Relaxed surfaces of Ir3Pt2Sn4Pb2 (P-3m1)

Miller indices refer to the conventional cell with roughly a = 4.0 Å, c = 16.8 Å. A slab's termination, or an adsorbate's site, needn't be the most stable one. Unless it was free, the lattice is the bulk crystal's, which may come from another functional.

A (0001) slab (3 Ir, 2 Pb, 2 Pt and 4 Sn atoms), relaxed in RPBE:
11
Lattice="4.0453 0 0 -2.0227 3.5034 0 0 0 29.3162" pbc="T T F"
Pb 2.023 1.168 7.119
Pt 0 0 8.899
Sn 0 2.336 10.367
Ir 0 0 11.827
Sn 2.023 1.168 13.235
Ir 0 0 14.658
Sn 0 2.336 16.081
Ir 0 0 17.489
Sn 2.023 1.168 18.949
Pt 0 0 20.417
Pb 0 2.336 22.197

A (0001) slab with H added as an adsorbate (1 H, 9 Ir, 6 Pb, 6 Pt and 12 Sn atoms), relaxed in RPBE with the first 18 atoms held:
34
Lattice="0 7.0067 0 -6.068 3.5034 0 0 0 29.3162" pbc="T T F"
Pb -2.023 1.168 5.869
Pb -4.045 4.671 5.869
Pb 0 4.671 5.869
Pt 0 0 7.649
Pt -2.023 3.503 7.649
Pt -4.045 7.007 7.649
Sn -4.045 2.336 9.117
Sn 0 2.336 9.117
Sn -2.023 5.839 9.117
Ir 0 0 10.577
Ir -2.023 3.503 10.577
Ir -4.045 7.007 10.577
Sn -2.023 1.168 11.985
Sn -4.045 4.671 11.985
Sn 0 4.671 11.985
Ir 0 0 13.408
Ir -2.023 3.503 13.408
Ir -4.045 7.007 13.408
Sn -4.052 2.339 14.803
Sn 0 2.328 14.803
Sn -2.016 5.843 14.803
Ir -2.023 3.503 16.218
Ir -4.045 7.007 16.218
Ir 0 0 16.27
Sn -2.025 1.169 17.655
Sn -4.043 4.672 17.655
Sn 0 4.669 17.655
Pt -2.023 3.503 19.111
Pt -4.045 7.007 19.111
Pt 0 0 19.176
H 0 0 20.806
Pb -3.856 2.226 20.925
Pb 0 2.554 20.925
Pb -2.212 5.73 20.925

A (0001) slab with O added as an adsorbate (9 Ir, 1 O, 6 Pb, 6 Pt and 12 Sn atoms), relaxed in RPBE with the first 18 atoms held:
34
Lattice="0 7.0067 0 -6.068 3.5034 0 0 0 29.3162" pbc="T T F"
Pb -2.023 1.168 5.869
Pb -4.045 4.671 5.869
Pb 0 4.671 5.869
Pt 0 0 7.649
Pt -2.023 3.503 7.649
Pt -4.045 7.007 7.649
Sn -4.045 2.336 9.117
Sn 0 2.336 9.117
Sn -2.023 5.839 9.117
Ir 0 0 10.577
Ir -2.023 3.503 10.577
Ir -4.045 7.007 10.577
Sn -2.023 1.168 11.985
Sn -4.045 4.671 11.985
Sn 0 4.671 11.985
Ir 0 0 13.408
Ir -2.023 3.503 13.408
Ir -4.045 7.007 13.408
Sn -6.056 5.846 14.821
Sn -2.035 5.846 14.819
Sn -4.045 9.328 14.819
Ir -2.025 3.505 16.238
Ir 0 7.004 16.238
Ir -4.043 7.008 16.283
Sn -1.997 1.183 17.689
Sn -4.047 4.645 17.69
Sn -0.024 4.683 17.69
Pt -4.043 7.008 19.046
Pt -2.026 3.505 19.176
Pt 0 7.003 19.176
Pb -0.12 2.266 21.017
Pb -4.047 2.473 21.022
Pb -1.905 5.769 21.022
O -4.048 7.005 21.144
